Relaxed structures from a DFT study of interstitial Cu at the 90° Shockley partial in Si (Fd-3m)

They can include metastable forms and reference structures, such as a clean host or a free molecule. Learned potentials proposed many of the starting structures, and made any amorphous part.

The defect in the dipole's cell (CuSi576, charge +1), relaxed in r2SCAN:
577
Lattice="18.8602 -18.9094 0.0129 21.0645 18.9094 -0.0214 0 0 15.3992" pbc="T T T"
Si 19.641 -16.149 0.019
Si 21.829 -15.348 0.02
Si 15.073 -12.991 0.015
Si 21.738 -12.991 0.014
Si 17.294 -12.199 0.017
Si 23.923 -12.163 0.013
Si 10.549 -9.86 0.017
Si 17.263 -9.834 0.013
Si 23.898 -9.821 0.009
Si 19.489 -9.051 0.012
Si 19.519 -6.691 0.012
Si 26.126 -6.702 0.002
Si 8.259 -5.882 0.01
Si 15.071 -5.895 0.006
Si 21.747 -5.903 0.009
Si 28.339 -5.937 0.024
Si 28.385 -3.591 0.036
Si 15.169 -3.529 0.005
Si 21.852 -3.544 0.009
Si 3.68 -2.758 0.019
Si 17.443 -2.756 0.005
Si 24.088 -2.755 0.002
Si 17.739 -0.407 0.014
Si 1.078 0.397 0.029
Si 19.978 0.398 -0.004
Si 20.259 2.747 0.006
Si 34.016 2.719 0.019
Si 7.339 2.79 0.002
Si 13.744 2.893 0.017
Si 29.329 3.435 0.048
Si 22.509 3.544 0.007
Si 15.954 3.603 0.008
Si 36.228 3.555 0.006
Si 29.362 5.833 0.021
Si 16.016 5.938 0.01
Si 22.617 5.903 0.004
Si 31.608 6.648 0.001
Si 18.226 6.708 0.004
Si 24.861 6.679 0.008
Si 24.893 9.046 0.003
Si 11.644 9.058 -0.008
Si 18.249 9.054 0.005
Si 13.85 9.819 0.026
Si 20.456 9.846 -0.001
Si 27.128 9.829 0.014
Si 20.423 12.201 -0.002
Si 27.103 12.205 0.001
Si 16.021 12.934 -0.011
Si 22.631 12.994 -0.005
Si 22.537 15.352 -0.007
Si 18.107 16.132 -0.008
Si 3.345 -0.399 0.079
Si 7.628 0.427 0.072
Si 13.829 12.151 0.06
Si 30.598 -2.864 0.161
Si 13.35 0.611 0.264
Si 31.136 -0.625 0.681
Si 11.135 0.615 1.255
Si 33.337 -0.612 1.671
Si 11.72 -3.423 1.806
Si 10.578 2.866 1.76
Si 16.326 -16.143 1.942
Si 18.527 -15.342 1.944
Si 18.424 -12.986 1.939
Si 25.023 -12.961 1.923
Si 13.898 -12.251 1.939
Si 20.631 -12.197 1.937
Si 13.893 -9.859 1.93
Si 20.598 -9.841 1.934
Si 27.186 -9.823 1.908
Si 16.134 -9.06 1.94
Si 29.404 -9.1 1.926
Si 9.431 -9.038 1.943
Si 22.806 -9.043 1.935
Si 29.4 -6.781 1.934
Si 16.167 -6.684 1.942
Si 22.833 -6.693 1.933
Si 9.435 -6.634 1.93
Si 18.414 -5.907 1.938
Si 25.049 -5.912 1.927
Si 11.687 -5.822 1.869
Si 25.138 -3.561 1.93
Si 4.833 -3.535 1.949
Si 18.519 -3.543 1.941
Si 33.75 -2.901 1.929
Si 20.77 -2.752 1.931
Si 14.058 -2.7 1.909
Si 21.044 -0.4 1.916
Si 27.607 -0.433 1.892
Si 23.313 0.392 1.871
Si 37.71 0.406 1.915
Si 23.619 2.741 1.92
Si 4.074 2.76 1.934
Si 16.967 2.755 1.938
Si 32.731 3.392 1.934
Si 19.194 3.545 1.934
Si 25.911 3.494 1.919
Si 6.226 3.606 1.905
Si 12.712 3.728 1.922
Si 32.721 5.807 1.922
Si 19.298 5.9 1.929
Si 25.987 5.871 1.922
Si 12.735 6.035 1.931
Si 14.95 6.735 1.935
Si 21.522 6.696 1.929
Si 8.341 6.764 1.863
Si 28.267 9.032 1.937
Si 14.955 9.062 1.946
Si 21.556 9.056 1.927
Si 17.153 9.845 1.93
Si 23.78 9.845 1.926
Si 17.119 12.188 1.928
Si 23.756 12.21 1.924
Si 19.31 12.986 1.923
Si 25.979 13.009 1.926
Si 19.214 15.337 1.916
Si 21.398 16.143 1.916
Si 21.08 18.501 1.926
Si 31.593 -6.02 2.021
Si 27.354 -2.789 1.96
Si 7.057 -2.706 1.956
Si 14.531 -0.373 2.011
Si 4.474 0.413 2.001
Si 16.75 0.401 1.963
Si 30.384 2.648 2.03
Si 28.249 6.632 1.959
Si 31.579 -3.696 2.092
Si 6.789 -0.34 2.107
Si 29.801 0.343 2.32
Si 11.233 -0.342 3.463
Si 34.26 0.343 3.68
Si 9.468 3.681 3.695
Si 26.088 -9.073 3.839
Si 12.777 -9.028 3.847
Si 12.793 -6.629 3.825
Si 24.073 -2.76 3.849
Si 10.659 -2.648 3.754
Si 24.295 -0.406 3.827
Si 36.568 -0.418 3.783
Si 1.098 0.405 3.848
Si 26.511 0.371 3.783
Si 33.989 2.709 3.828
Si 13.685 2.781 3.828
Si 22.524 3.54 3.847
Si 36.212 3.537 3.836
Si 22.629 5.903 3.848
Si 9.449 6.005 3.764
Si 24.875 6.684 3.845
Si 18.239 9.035 3.85
Si 24.911 9.06 3.846
Si 20.414 12.193 3.848
Si 27.146 12.254 3.846
Si 22.621 12.984 3.846
Si 22.52 15.341 3.841
Si 18.109 16.145 3.838
Si 19.647 -16.145 3.869
Si 21.833 -15.342 3.871
Si 15.066 -13.007 3.858
Si 21.734 -12.992 3.863
Si 17.29 -12.211 3.861
Si 23.926 -12.196 3.858
Si 10.548 -9.866 3.863
Si 23.889 -9.853 3.856
Si 17.263 -9.846 3.859
Si 19.488 -9.06 3.858
Si 19.521 -6.7 3.857
Si 26.091 -6.746 3.85
Si 28.306 -6.046 3.854
Si 15.055 -5.868 3.864
Si 21.745 -5.906 3.856
Si 8.322 -5.802 3.864
Si 28.33 -3.739 3.863
Si 21.848 -3.551 3.853
Si 34.819 -3.614 3.88
Si 15.129 -3.492 3.87
Si 8.31 -3.387 3.854
Si 3.655 -2.767 3.865
Si 17.423 -2.742 3.867
Si 3.331 -0.407 3.872
Si 17.725 -0.393 3.924
Si 13.431 0.425 3.902
Si 19.998 0.396 3.876
Si 20.273 2.748 3.856
Si 26.984 2.699 3.877
Si 7.294 2.892 3.857
Si 15.902 3.552 3.858
Si 29.356 5.826 3.914
Si 15.993 5.903 3.859
Si 31.607 6.64 3.854
Si 18.208 6.685 3.852
Si 11.642 6.769 3.852
Si 11.638 9.089 3.859
Si 13.856 9.81 3.878
Si 20.446 9.837 3.852
Si 27.15 9.861 3.854
Si 13.843 12.132 3.909
Si 16.019 12.952 3.862
Si 30.463 -2.876 4.021
Si 29.319 3.428 3.974
Si 7.701 0.601 4.124
Si 29.901 -0.626 4.516
Si 9.905 0.606 5.124
Si 27.697 -0.619 5.525
Si 10.444 2.849 5.628
Si 11.71 -3.433 5.739
Si 33.415 -0.431 5.712
Si 37.691 0.397 5.706
Si 8.356 6.745 5.714
Si 21.098 18.508 5.745
Si 16.3 -16.152 5.786
Si 18.509 -15.355 5.792
Si 18.413 -12.996 5.79
Si 25.022 -12.946 5.796
Si 13.942 -12.201 5.783
Si 20.622 -12.208 5.789
Si 20.587 -9.852 5.786
Si 13.916 -9.826 5.77
Si 27.193 -9.832 5.76
Si 22.795 -9.062 5.78
Si 29.399 -9.07 5.794
Si 9.429 -9.044 5.789
Si 16.152 -9.045 5.782
Si 16.181 -6.678 5.778
Si 22.815 -6.716 5.782
Si 29.396 -6.749 5.801
Si 9.434 -6.643 5.786
Si 31.601 -6.01 5.841
Si 18.426 -5.905 5.781
Si 25.026 -5.947 5.775
Si 11.681 -5.83 5.763
Si 4.818 -3.552 5.78
Si 25.086 -3.612 5.777
Si 18.533 -3.546 5.78
Si 27.294 -2.9 5.765
Si 20.784 -2.751 5.781
Si 33.703 -2.796 5.781
Si 7.027 -2.708 5.771
Si 14.018 -2.695 5.818
Si 21.069 -0.402 5.795
Si 4.315 0.407 5.823
Si 16.589 0.407 5.846
Si 23.311 0.403 5.778
Si 16.955 2.749 5.785
Si 4.079 2.772 5.783
Si 23.601 2.753 5.782
Si 19.189 3.538 5.777
Si 25.874 3.527 5.782
Si 32.857 3.517 5.781
Si 6.236 3.628 5.801
Si 12.658 3.581 5.754
Si 12.703 5.926 5.762
Si 19.295 5.897 5.777
Si 25.973 5.894 5.781
Si 32.785 5.89 5.773
Si 14.915 6.692 5.785
Si 21.523 6.687 5.774
Si 28.227 6.668 5.807
Si 14.937 9.031 5.799
Si 21.556 9.047 5.773
Si 28.258 9.053 5.786
Si 17.145 9.811 5.775
Si 23.781 9.834 5.772
Si 17.123 12.151 5.769
Si 23.751 12.199 5.768
Si 19.306 12.985 5.771
Si 25.972 12.993 5.77
Si 19.218 15.343 5.764
Si 21.404 16.146 5.766
Si 31.58 -3.687 5.89
Si 6.524 -0.375 5.884
Si 14.266 -0.334 5.947
Si 30.634 2.689 5.879
Si 31.231 0.382 6.132
Si 9.812 -0.374 7.31
Si 26.796 0.331 7.547
Si 10.408 -2.681 7.597
Si 24.463 -0.413 7.648
Si 34.516 0.401 7.597
Si 9.464 3.674 7.588
Si 9.441 5.996 7.641
Si 19.641 -16.149 7.718
Si 21.829 -15.348 7.719
Si 15.074 -12.988 7.714
Si 21.737 -12.991 7.714
Si 17.296 -12.198 7.716
Si 23.922 -12.164 7.712
Si 10.55 -9.858 7.716
Si 17.263 -9.833 7.713
Si 23.897 -9.823 7.708
Si 19.489 -9.051 7.712
Si 12.786 -9.048 7.697
Si 26.104 -9.045 7.685
Si 12.815 -6.663 7.675
Si 19.52 -6.69 7.712
Si 26.123 -6.706 7.7
Si 8.259 -5.882 7.71
Si 15.071 -5.894 7.705
Si 21.748 -5.902 7.709
Si 28.335 -5.945 7.722
Si 28.373 -3.602 7.725
Si 34.816 -3.647 7.671
Si 8.185 -3.509 7.699
Si 15.169 -3.529 7.704
Si 21.854 -3.543 7.71
Si 3.68 -2.758 7.72
Si 17.443 -2.756 7.705
Si 24.09 -2.754 7.701
Si 17.739 -0.406 7.713
Si 36.718 -0.413 7.664
Si 1.078 0.397 7.73
Si 19.978 0.399 7.695
Si 20.26 2.748 7.706
Si 27.028 2.695 7.668
Si 34.015 2.73 7.713
Si 7.339 2.789 7.701
Si 13.744 2.893 7.716
Si 29.332 3.441 7.736
Si 22.509 3.544 7.705
Si 15.953 3.603 7.707
Si 36.23 3.557 7.703
Si 29.363 5.838 7.718
Si 16.016 5.938 7.709
Si 22.617 5.903 7.704
Si 11.646 6.736 7.683
Si 18.226 6.708 7.703
Si 24.861 6.679 7.706
Si 31.61 6.651 7.697
Si 24.893 9.046 7.703
Si 11.643 9.058 7.69
Si 18.249 9.054 7.704
Si 13.849 9.819 7.724
Si 20.456 9.846 7.698
Si 27.128 9.829 7.714
Si 20.424 12.201 7.694
Si 27.103 12.205 7.701
Si 16.022 12.929 7.685
Si 22.631 12.994 7.695
Si 22.538 15.353 7.691
Si 18.106 16.132 7.686
Si 30.584 -2.879 7.846
Si 3.345 -0.399 7.782
Si 7.628 0.427 7.772
Si 13.827 12.152 7.754
Si 13.349 0.611 7.963
Si 31.108 -0.63 8.291
Si 11.135 0.615 8.954
Si 33.318 -0.654 9.303
Si 11.72 -3.423 9.506
Si 10.578 2.866 9.46
Si 16.326 -16.141 9.641
Si 18.528 -15.343 9.643
Si 18.424 -12.986 9.638
Si 25.023 -12.961 9.623
Si 13.9 -12.247 9.637
Si 20.631 -12.197 9.637
Si 13.894 -9.855 9.63
Si 20.598 -9.841 9.633
Si 27.185 -9.824 9.607
Si 16.135 -9.059 9.639
Si 29.404 -9.104 9.626
Si 9.431 -9.038 9.643
Si 22.806 -9.044 9.635
Si 29.397 -6.784 9.632
Si 16.167 -6.683 9.641
Si 22.834 -6.693 9.633
Si 9.435 -6.634 9.63
Si 18.415 -5.906 9.638
Si 25.05 -5.914 9.626
Si 11.687 -5.822 9.569
Si 25.138 -3.561 9.629
Si 4.834 -3.535 9.649
Si 18.519 -3.543 9.641
Si 33.755 -2.927 9.618
Si 20.77 -2.751 9.63
Si 14.058 -2.7 9.608
Si 21.045 -0.4 9.613
Si 27.622 -0.441 9.603
Si 23.317 0.392 9.562
Si 37.707 0.407 9.61
Si 23.62 2.741 9.618
Si 4.075 2.76 9.634
Si 16.967 2.755 9.637
Si 32.737 3.404 9.629
Si 19.193 3.546 9.633
Si 25.912 3.494 9.612
Si 6.226 3.606 9.605
Si 12.712 3.728 9.621
Si 32.723 5.817 9.621
Si 19.297 5.9 9.629
Si 25.988 5.871 9.62
Si 12.735 6.035 9.631
Si 14.95 6.735 9.635
Si 21.521 6.697 9.628
Si 8.342 6.764 9.562
Si 28.267 9.031 9.637
Si 14.954 9.062 9.645
Si 21.556 9.056 9.626
Si 17.153 9.843 9.629
Si 23.78 9.845 9.625
Si 17.119 12.186 9.625
Si 23.756 12.21 9.623
Si 19.311 12.981 9.62
Si 25.979 13.008 9.626
Si 19.216 15.331 9.607
Si 21.399 16.141 9.615
Si 21.08 18.499 9.628
Si 31.591 -6.026 9.719
Si 27.359 -2.797 9.657
Si 7.057 -2.706 9.656
Si 14.53 -0.373 9.71
Si 4.477 0.413 9.701
Si 16.748 0.401 9.661
Si 30.391 2.668 9.722
Si 28.249 6.631 9.658
Si 31.575 -3.701 9.777
Si 6.79 -0.34 9.807
Si 29.84 0.357 9.992
Si 11.234 -0.342 11.162
Cu 31.964 -0.262 11.255
Si 34.289 0.374 11.397
Si 9.468 3.681 11.395
Si 26.09 -9.073 11.54
Si 12.777 -9.028 11.547
Si 12.792 -6.628 11.525
Si 24.075 -2.761 11.548
Si 10.659 -2.648 11.454
Si 24.288 -0.407 11.522
Si 36.589 -0.447 11.48
Si 1.101 0.406 11.546
Si 26.503 0.385 11.467
Si 33.993 2.733 11.53
Si 13.685 2.781 11.528
Si 22.522 3.541 11.544
Si 36.223 3.544 11.536
Si 22.628 5.905 11.547
Si 9.45 6.005 11.464
Si 24.875 6.685 11.543
Si 24.91 9.06 11.545
Si 20.415 12.192 11.547
Si 27.147 12.253 11.546
Si 22.621 12.983 11.546
Si 22.52 15.339 11.54
Si 18.116 16.122 11.536
Si 19.648 -16.145 11.569
Si 21.834 -15.342 11.57
Si 15.066 -13 11.559
Si 21.734 -12.991 11.562
Si 17.292 -12.21 11.562
Si 23.927 -12.195 11.558
Si 10.547 -9.865 11.563
Si 23.89 -9.852 11.556
Si 17.263 -9.845 11.559
Si 19.489 -9.06 11.558
Si 19.521 -6.7 11.557
Si 26.093 -6.745 11.551
Si 28.31 -6.049 11.556
Si 15.055 -5.868 11.564
Si 21.746 -5.906 11.556
Si 8.322 -5.802 11.564
Si 28.333 -3.74 11.561
Si 21.847 -3.551 11.552
Si 34.819 -3.62 11.579
Si 15.128 -3.492 11.57
Si 8.31 -3.387 11.554
Si 3.655 -2.767 11.564
Si 17.422 -2.742 11.567
Si 3.333 -0.407 11.571
Si 17.723 -0.393 11.622
Si 13.431 0.425 11.601
Si 19.995 0.397 11.572
Si 20.272 2.748 11.554
Si 26.982 2.709 11.575
Si 7.294 2.891 11.556
Si 15.902 3.552 11.557
Si 29.356 5.825 11.613
Si 15.993 5.904 11.559
Si 31.607 6.64 11.555
Si 18.208 6.686 11.552
Si 11.642 6.769 11.552
Si 18.238 9.036 11.55
Si 11.638 9.088 11.559
Si 13.856 9.809 11.578
Si 20.445 9.836 11.551
Si 27.15 9.86 11.554
Si 13.841 12.132 11.609
Si 16.02 12.946 11.561
Si 30.48 -2.89 11.729
Si 29.321 3.424 11.675
Si 7.702 0.602 11.823
Si 29.85 -0.655 12.282
Si 9.906 0.606 12.824
Si 27.619 -0.612 13.239
Si 10.445 2.849 13.328
Si 11.71 -3.433 13.439
Si 33.416 -0.441 13.436
Si 37.69 0.398 13.407
Si 8.357 6.745 13.414
Si 21.099 18.506 13.44
Si 16.301 -16.151 13.488
Si 18.511 -15.355 13.493
Si 18.413 -12.996 13.49
Si 25.023 -12.946 13.496
Si 13.94 -12.203 13.485
Si 20.623 -12.208 13.489
Si 20.587 -9.852 13.486
Si 13.914 -9.827 13.471
Si 27.194 -9.831 13.46
Si 22.796 -9.062 13.48
Si 29.4 -9.071 13.495
Si 9.429 -9.044 13.49
Si 16.151 -9.046 13.482
Si 16.18 -6.679 13.478
Si 22.815 -6.715 13.482
Si 29.398 -6.749 13.505
Si 9.434 -6.643 13.486
Si 31.604 -6.013 13.545
Si 18.426 -5.905 13.481
Si 25.027 -5.948 13.476
Si 11.681 -5.83 13.463
Si 4.818 -3.552 13.48
Si 25.086 -3.612 13.477
Si 18.532 -3.547 13.479
Si 27.303 -2.909 13.47
Si 20.783 -2.751 13.479
Si 33.711 -2.806 13.485
Si 7.027 -2.709 13.47
Si 14.018 -2.695 13.518
Si 21.063 -0.402 13.49
Si 4.317 0.408 13.522
Si 16.59 0.407 13.546
Si 23.301 0.405 13.471
Si 16.955 2.749 13.484
Si 4.079 2.772 13.483
Si 23.598 2.755 13.48
Si 19.189 3.539 13.477
Si 25.87 3.531 13.481
Si 32.853 3.512 13.491
Si 6.236 3.629 13.5
Si 12.658 3.581 13.454
Si 12.703 5.926 13.463
Si 19.295 5.897 13.477
Si 25.971 5.897 13.479
Si 32.782 5.887 13.476
Si 14.915 6.691 13.484
Si 21.523 6.688 13.473
Si 28.228 6.666 13.509
Si 14.937 9.031 13.499
Si 21.556 9.048 13.473
Si 28.258 9.051 13.486
Si 17.145 9.812 13.476
Si 23.781 9.833 13.472
Si 17.122 12.153 13.473
Si 23.751 12.198 13.468
Si 19.307 12.981 13.472
Si 25.972 12.993 13.47
Si 19.219 15.338 13.471
Si 21.405 16.144 13.466
Si 31.587 -3.691 13.607
Si 6.525 -0.375 13.583
Si 14.266 -0.334 13.647
Si 30.629 2.682 13.587
Si 31.21 0.372 13.901
Si 9.813 -0.374 15.01
Si 10.408 -2.681 15.296
Si 24.439 -0.412 15.343
Si 26.756 0.345 15.263
Si 34.518 0.387 15.323
Si 9.464 3.674 15.287
Si 9.441 5.996 15.341
Si 12.785 -9.049 15.398
Si 26.106 -9.042 15.386
Si 12.814 -6.664 15.375
Si 34.814 -3.639 15.389
Si 8.185 -3.509 15.398
Si 36.723 -0.413 15.365
Si 27.02 2.702 15.369
Si 11.646 6.736 15.383
